Relaxed structures from a DFT study of interstitial F in amorphous In-Ga-Zn oxide (In:Ga:Zn = 2:1:2)

They can include metastable forms and reference structures, such as a clean host or a free molecule. Learned potentials proposed many of the starting structures, and made any amorphous part.

A periodic cell (FGa14In28O91Zn28, charge -1), relaxed in r2SCAN:
162
Lattice="12.618 0 0 0 12.618 0 0 0 12.618" pbc="T T T"
O 4.038 10.303 0.008
Zn 5.823 4.278 0.128
In 1.773 9.469 0.236
Ga 6.841 7.213 0.282
F 2.248 12.092 0.599
O 4.35 3.127 0.656
O 7.629 3.649 0.736
In 9.407 4.914 0.724
In 10.725 7.996 0.73
O 9.497 9.872 0.724
O 12.118 0.027 0.822
O 11.318 5.902 0.779
O 3 7.82 0.865
O 5.634 5.991 1.08
Zn 5.294 1.579 1.214
O 12.372 9.364 1.229
O 6.543 8.706 1.288
O 1.338 5.104 1.401
O 7.117 11.569 1.401
Ga 8.26 0.461 1.478
In 10.967 11.179 1.636
Zn 2.819 3.642 1.728
Ga 7.879 9.902 1.665
O 1.75 1.991 1.753
In 4.345 9.25 1.831
Zn 12.367 1.501 2.134
O 6.998 1.552 2.269
Zn 12.276 4.775 2.319
Zn 2.437 6.532 2.294
O 2.34 10.227 2.285
O 11.351 3.075 2.431
O 9.674 0.026 2.52
O 4.434 0.487 2.58
Ga 7.587 3.329 2.696
O 8.769 4.945 2.702
O 10.259 7.669 2.73
In 2.324 12.489 2.653
Zn 5.947 11.896 2.99
O 3.442 4.872 3.106
Zn 5.341 5.644 3.176
In 0.686 9.368 3.222
O 4.147 7.611 3.283
O 8.452 9.742 3.404
O 0.441 0.251 3.473
O 5.286 10.127 3.474
Ga 9.698 6.18 3.63
O 1.196 7.375 3.606
O 11.448 10.436 3.603
O 6.219 3.918 3.8
O 11.294 5.348 4.039
Zn 8.907 0.637 4.22
O 8.67 2.608 4.191
Zn 10.602 3.275 4.174
Zn 4.439 1.395 4.3
O 6.42 6.815 4.338
Ga 5.486 8.468 4.415
In 10.175 8.944 4.391
O 7.257 12.103 4.551
O 3.082 12.484 4.716
Ga 2.889 4.344 4.793
Zn 2.949 7.45 4.912
O 1.205 10.29 5.04
Ga 7.769 10.385 4.975
In 12.055 11.959 5.018
O 1.083 4.484 5.073
In 0.088 6.421 5.208
O 9.228 7.038 5.219
O 3.195 2.6 5.287
O 10.195 0.308 5.592
In 7.093 3.173 5.637
O 3.695 5.73 5.721
O 6.759 9.1 5.689
In 3.215 10.672 5.718
O 5.631 1.619 5.791
Ga 7.512 6.699 5.81
O 4.131 8.777 5.764
Zn 2.054 0.988 5.889
O 11.572 8.227 5.851
O 9.308 10.029 6.029
O 11.021 3.305 6.074
Zn 6.226 12.46 6.209
O 0.25 0.831 6.437
O 8.14 4.93 6.42
O 1.593 7.41 6.356
In 0.615 9.243 6.833
In 0.479 3.575 6.878
O 4.9 11.223 6.876
Zn 10.091 1.891 7.005
In 10.154 5.109 7.003
Zn 5.117 5.66 6.974
O 11.764 10.89 6.984
Zn 9.491 11.729 7.027
O 12.22 5.549 7.189
Zn 5.475 9.245 7.174
O 8.143 2.164 7.31
O 6.442 7.027 7.255
In 4.238 2.555 7.364
O 5.851 3.917 7.431
Zn 2.505 6.075 7.458
O 7.58 11.943 7.519
In 10.288 8.835 7.638
O 2.216 10.316 7.585
O 2.937 0.909 7.681
O 2.556 4.045 7.732
Ga 12.207 12.467 7.88
O 10.459 0.36 8.323
O 10.194 6.834 8.339
Zn 4.361 12.275 8.392
Ga 7.453 0.975 8.591
In 7.746 4.037 8.645
O 5.598 1.144 8.699
O 0.096 2.647 8.672
O 9.892 3.876 8.684
O 4.253 6.261 8.729
O 12.254 8.557 8.718
Ga 12.213 6.614 8.767
O 5.947 9.187 9.018
O 1.441 6.415 9.072
O 9.165 9.729 9.062
Zn 7.462 10.585 9.06
In 1.763 1.622 9.341
O 0.703 12.292 9.289
In 6.123 7.066 9.379
In 2.128 10.603 9.575
O 3.551 2.621 9.748
O 7.761 5.859 9.691
In 3.512 4.66 9.842
O 8.178 12.526 9.929
O 7.465 2.486 10.032
O 3.956 11.493 10.101
Ga 9.973 0.129 10.2
In 11.39 3.402 10.213
O 11.683 5.669 10.311
O 3.125 8.854 10.307
Ga 2.152 7.364 10.442
In 9.63 6.312 10.464
In 5.409 2.231 10.606
Zn 12.073 9.099 10.653
O 5.41 4.339 10.835
O 11.126 1.394 10.855
In 5.101 9.666 10.943
O 10.756 11.245 10.95
Zn 9.26 9.885 11.101
O 0.842 10.43 11.242
O 7.173 10.355 11.157
O 1.859 0.897 11.292
O 10.435 8.215 11.253
O 2.761 5.84 11.395
O 5.659 7.551 11.433
In 12.566 12.421 11.442
O 0.518 3.601 11.506
O 9.727 4.117 11.464
O 0.743 7.723 11.633
Zn 8.49 2.613 11.715
Zn 7.103 12.202 11.71
Zn 3.664 12.309 11.89
O 5.411 0.664 12.006
In 0.458 5.601 12.105
O 8.539 0.814 12.355
Zn 1.432 2.3 12.523
Zn 4.159 6.605 12.487
O 8.576 6.732 12.563

A periodic cell (FGa14In28O91Zn28, charge -1), relaxed in HSE06:
162
Lattice="12.618 0 0 0 12.618 0 0 0 12.618" pbc="T T T"
Zn 5.821 4.271 0.147
In 1.665 9.371 0.231
Ga 6.834 7.206 0.275
F 2.482 12.289 0.607
O 4.362 3.134 0.712
In 9.386 4.921 0.719
In 10.684 7.988 0.715
O 9.498 9.877 0.723
O 7.63 3.648 0.751
O 11.292 5.908 0.778
O 2.985 7.824 0.845
O 12.144 12.584 0.838
O 5.619 5.999 1.067
Zn 5.316 1.59 1.245
O 12.335 9.315 1.244
O 6.556 8.696 1.273
O 1.33 5.135 1.401
O 7.13 11.568 1.399
Ga 8.273 0.453 1.479
In 10.958 11.157 1.649
Zn 2.812 3.653 1.748
Ga 7.876 9.896 1.656
O 1.713 2.031 1.781
In 4.316 9.249 1.81
Zn 12.358 1.472 2.153
O 2.284 10.256 2.182
O 7.035 1.552 2.283
Zn 12.265 4.759 2.304
Zn 2.428 6.543 2.31
O 9.685 0.014 2.52
O 11.364 3.058 2.463
O 4.453 0.504 2.619
Ga 7.609 3.324 2.712
O 8.804 4.919 2.705
O 10.226 7.669 2.712
In 2.336 12.521 2.656
Zn 5.951 11.883 2.983
O 3.43 4.877 3.137
Zn 5.335 5.627 3.176
In 0.699 9.384 3.219
O 4.109 7.635 3.271
O 8.465 9.755 3.388
O 5.279 10.113 3.426
O 0.458 0.226 3.482
Ga 9.704 6.18 3.623
O 1.186 7.398 3.618
O 11.461 10.423 3.602
O 6.248 3.92 3.816
O 11.302 5.363 4.041
Zn 8.898 0.623 4.212
O 8.678 2.599 4.22
Zn 10.605 3.295 4.194
Zn 4.438 1.402 4.334
O 6.381 6.82 4.336
Ga 5.459 8.478 4.396
In 10.174 8.937 4.37
O 7.248 12.087 4.556
O 3.075 12.48 4.726
Ga 2.883 4.358 4.824
Zn 2.937 7.466 4.925
O 1.223 10.27 5.04
Ga 7.772 10.371 4.956
In 12.055 11.948 5.011
O 1.084 4.501 5.123
In 0.079 6.431 5.211
O 9.199 7.053 5.185
O 3.199 2.616 5.312
O 10.191 0.272 5.579
In 7.108 3.17 5.65
O 3.687 5.745 5.74
O 4.114 8.809 5.748
O 6.735 9.111 5.66
O 5.642 1.629 5.814
Ga 7.499 6.689 5.783
O 11.559 8.223 5.836
In 3.192 10.69 5.765
Zn 2.054 1.004 5.895
O 9.301 10.006 6.007
O 11.025 3.311 6.105
Zn 6.225 12.456 6.213
O 0.253 0.799 6.43
O 8.147 4.932 6.406
O 1.574 7.413 6.359
In 0.606 9.236 6.83
Zn 10.103 1.835 6.943
In 0.475 3.631 6.924
O 11.772 10.871 6.945
O 4.887 11.233 6.893
In 10.141 5.09 7.036
Zn 5.12 5.647 6.98
Zn 9.496 11.685 7.038
O 12.19 5.573 7.192
O 6.446 7.021 7.236
Zn 5.471 9.251 7.153
O 8.169 2.175 7.324
In 4.24 2.561 7.375
O 5.86 3.909 7.442
Zn 2.511 6.093 7.47
O 7.581 11.959 7.522
In 10.272 8.804 7.602
O 2.195 10.298 7.613
O 2.938 0.929 7.692
O 2.577 4.057 7.757
Ga 12.232 12.421 7.861
O 10.49 0.335 8.294
O 10.165 6.838 8.331
Zn 4.36 12.295 8.408
Ga 7.461 0.986 8.593
O 5.606 1.154 8.704
O 0.112 2.687 8.691
O 9.876 3.932 8.741
In 7.745 4.027 8.66
O 4.266 6.249 8.737
O 12.218 8.567 8.702
Ga 12.193 6.633 8.772
O 5.961 9.165 8.999
O 9.206 9.798 8.992
Zn 7.468 10.584 9.037
O 1.421 6.45 9.054
In 1.748 1.613 9.344
O 0.716 12.261 9.27
In 6.131 7.054 9.352
In 2.143 10.607 9.604
O 7.753 5.853 9.683
O 3.535 2.611 9.776
In 3.529 4.648 9.846
O 8.208 12.546 9.919
O 7.456 2.488 10.039
Ga 10.004 0.105 10.146
O 3.973 11.483 10.108
In 11.384 3.4 10.237
O 11.667 5.687 10.306
O 3.12 8.85 10.321
In 9.624 6.283 10.449
Ga 2.139 7.362 10.432
In 5.404 2.228 10.599
Zn 12.006 9.177 10.611
O 11.108 1.381 10.834
O 5.397 4.314 10.854
In 5.129 9.617 10.914
O 10.786 11.216 10.903
Zn 9.244 9.878 11.062
O 7.193 10.358 11.115
O 10.403 8.213 11.239
O 1.696 0.955 11.279
O 0.85 10.431 11.259
O 2.757 5.841 11.366
O 5.674 7.535 11.408
In 12.547 12.424 11.443
O 9.725 4.114 11.481
O 0.441 3.639 11.565
O 0.722 7.716 11.616
Zn 8.493 2.602 11.721
Zn 7.167 12.207 11.694
O 5.497 0.697 12.015
Zn 3.902 12.167 11.964
In 0.425 5.622 12.117
O 8.577 0.809 12.371
Zn 1.379 2.311 12.546
Zn 4.153 6.613 12.46
O 8.563 6.718 12.553
O 4.16 10.277 12.616
